Relaxed structures: P63/mmc TiSe(10-10) on P21/c Ag2SiS3(001)

2 cells of TiSe(10-10) on 1 of Ag2SiS3(001), with [0001] along [100]; the film is strained by −2.5% and −3.2% in the plane and +2.5% along its normal. The learned potential PET-MAD placed the film on the substrate, for up to three pairs of terminations. DFT then relaxed up to 6 Å on each side of the interface, with the rest of the substrate held and the rest of the film rigid, and the same atoms of each slab alone.

The interface (16 Ag, 24 S, 16 Se, 8 Si and 16 Ti atoms), relaxed in r2SCAN+rVV10:
80
Lattice="6.5875 0 0 0 6.6115 0 0 0 48" pbc="T T F"
S 6.018 1.668 6.93
Ag 1.052 6.537 6.853
S 2.569 4.672 7.073
Ag 0.326 3.821 7.861
S 3.085 1.165 8.635
Si 5.247 1.034 8.77
Si 3.2 5.605 8.84
S 5.347 5.491 9.083
Ag 1.731 2.574 10.225
S 5.893 2.005 10.52
S 2.252 4.991 10.614
Ag 0.806 0.223 11.743
Ag 4.195 3.529 11.712
S 2.739 1.676 12.839
S 5.68 5.317 12.891
Ag 3.27 5.88 13.371
S 6.185 2.176 14.332
Si 1.756 2.28 14.591
Si 6.295 4.332 14.628
S 1.866 4.436 14.888
Ag 4.781 0.731 15.848
S 2.371 1.294 16.328
S 5.312 4.935 16.38
Ag 3.855 3.083 17.507
Ag 0.658 6.388 17.476
S 5.789 1.629 18.604
S 2.142 4.6 18.656
Ag 6.32 4.037 19.136
S 2.647 1.13 20.096
Si 4.806 1.026 20.355
Si 2.757 5.585 20.393
S 4.916 5.482 20.652
Ag 1.243 2.574 21.613
S 5.421 2.011 22.093
S 1.774 4.982 22.144
Ag 3.708 3.529 23.241
Ag 0.318 0.223 23.272
S 5.201 5.267 24.241
S 2.258 1.771 24.548
Ag 2.792 5.95 24.954
S 5.72 2.143 25.994
Si 5.637 4.338 26.054
Si 1.268 2.448 26.267
S 1.152 4.603 26.517
S 4.23 5.08 27.406
Ag 4.607 0.962 27.942
S 2.099 1.456 27.987
Ag 3.355 3.435 29.008
Se 6.38 3.403 29.731
Se 6.342 0.078 29.826
Ti 1.569 1.854 30.483
Ti 4.787 4.924 30.921
Ti 1.375 4.937 31.036
Ti 4.898 1.773 31.118
Se 3.072 0.076 31.753
Se 3.055 3.352 32.009
Se 0.053 1.74 32.878
Se 6.332 5.034 32.926
Ti 4.75 0.284 33.767
Ti 4.79 3.183 33.831
Ti 1.533 6.495 33.922
Ti 1.498 3.596 33.989
Se 3.071 1.723 35.015
Se 3.286 5.046 34.993
Se 6.433 0.077 35.986
Se 6.433 3.383 35.986
Ti 1.446 1.729 37.06
Ti 4.831 1.73 37.061
Ti 1.446 5.035 37.06
Ti 4.831 5.036 37.061
Se 3.137 0.077 37.916
Se 3.137 3.382 37.916
Se 6.432 1.734 39.172
Se 6.432 5.04 39.172
Ti 1.692 0.081 39.867
Ti 4.588 0.084 39.863
Ti 1.692 3.386 39.867
Ti 4.588 3.389 39.863
Se 3.141 1.735 41.219
Se 3.141 5.041 41.219

The strained slab of P63/mmc TiSe(10-10) alone (16 Se and 16 Ti atoms), relaxed in r2SCAN+rVV10:
32
Lattice="6.5875 0 0 0 6.6115 0 0 0 25.6" pbc="T T F"
Se 6.429 0.077 7.081
Se 6.425 3.382 7.081
Ti 1.342 1.732 8.372
Ti 4.923 1.727 8.37
Ti 1.342 5.032 8.373
Ti 4.923 5.038 8.369
Se 3.131 0.076 9.102
Se 3.134 3.382 9.102
Se 6.425 1.729 10.303
Se 6.423 5.035 10.303
Ti 1.521 0.075 11.164
Ti 4.741 0.078 11.165
Ti 1.522 3.384 11.161
Ti 4.742 3.381 11.167
Se 3.13 1.729 12.283
Se 3.131 5.035 12.283
Se 6.425 0.076 13.275
Se 6.425 3.382 13.275
Ti 1.439 1.728 14.348
Ti 4.824 1.729 14.349
Ti 1.439 5.034 14.348
Ti 4.824 5.035 14.349
Se 3.13 0.076 15.204
Se 3.13 3.382 15.204
Se 6.425 1.734 16.46
Se 6.425 5.04 16.46
Ti 1.685 0.08 17.156
Ti 4.581 0.083 17.152
Ti 1.685 3.386 17.156
Ti 4.581 3.389 17.152
Se 3.133 1.734 18.508
Se 3.133 5.04 18.508

The interface (16 Ag, 24 S, 16 Se, 8 Si and 16 Ti atoms), relaxed in r2SCAN+rVV10:
80
Lattice="6.5875 0 0 0 6.6115 0 0 0 48" pbc="T T F"
Ag 4.303 3.221 6.714
S 2.569 4.848 6.849
S 6.163 1.689 6.875
Ag 0.416 3.919 7.716
S 3.099 1.187 8.506
Si 5.276 1.073 8.672
Si 3.235 5.642 8.668
S 5.388 5.536 8.942
Ag 1.721 2.577 10.09
S 5.896 2.011 10.444
S 2.267 4.996 10.423
Ag 0.806 0.223 11.613
Ag 4.195 3.529 11.582
S 2.739 1.676 12.709
S 5.68 5.317 12.761
Ag 3.27 5.88 13.241
S 6.185 2.176 14.201
Si 1.756 2.28 14.46
Si 6.295 4.332 14.498
S 1.866 4.436 14.757
Ag 4.781 0.731 15.718
S 2.371 1.294 16.198
S 5.312 4.935 16.249
Ag 0.658 6.388 17.346
Ag 3.855 3.083 17.377
S 5.789 1.629 18.473
S 2.142 4.6 18.525
Ag 6.32 4.037 19.005
S 2.647 1.13 19.965
Si 4.806 1.026 20.225
Si 2.757 5.585 20.262
S 4.916 5.482 20.522
Ag 1.243 2.574 21.482
S 5.421 2.011 21.962
S 1.774 4.982 22.014
Ag 0.318 0.223 23.141
Ag 3.708 3.529 23.11
S 2.257 1.618 24.077
S 5.277 5.358 24.458
Ag 2.813 5.799 24.776
S 5.614 2.21 25.704
Si 1.208 2.105 25.824
Si 5.97 4.308 26.137
S 1.534 4.189 26.338
Ag 4.185 0.712 27.125
S 1.699 0.754 27.306
S 5.063 4.989 27.924
Ag 6.407 0.355 28.985
Se 3.166 2.849 29.896
Se 2.852 6.168 30.007
Ti 4.865 4.826 30.533
Ti 4.652 1.041 31.14
Ti 1.501 1.351 31.109
Ti 1.634 4.375 31.313
Se 6.242 2.905 31.91
Se 6.462 6.156 32.078
Se 3.373 4.494 33.039
Se 3.055 1.174 33.09
Ti 1.455 3.025 33.836
Ti 1.514 5.931 34.017
Ti 4.81 2.632 34.146
Ti 4.838 6.342 34.062
Se 0.012 1.184 35.13
Se 6.383 4.474 35.148
Se 3.158 2.826 36.128
Se 3.158 6.132 36.128
Ti 1.557 1.173 37.203
Ti 4.759 1.173 37.201
Ti 1.557 4.479 37.203
Ti 4.759 4.478 37.201
Se 6.45 2.826 38.057
Se 6.45 6.132 38.057
Se 3.157 1.178 39.313
Se 3.157 4.484 39.313
Ti 1.313 2.833 40.005
Ti 5.005 2.83 40.009
Ti 1.313 6.139 40.005
Ti 5.005 6.136 40.009
Se 6.453 1.179 41.361
Se 6.453 4.484 41.361
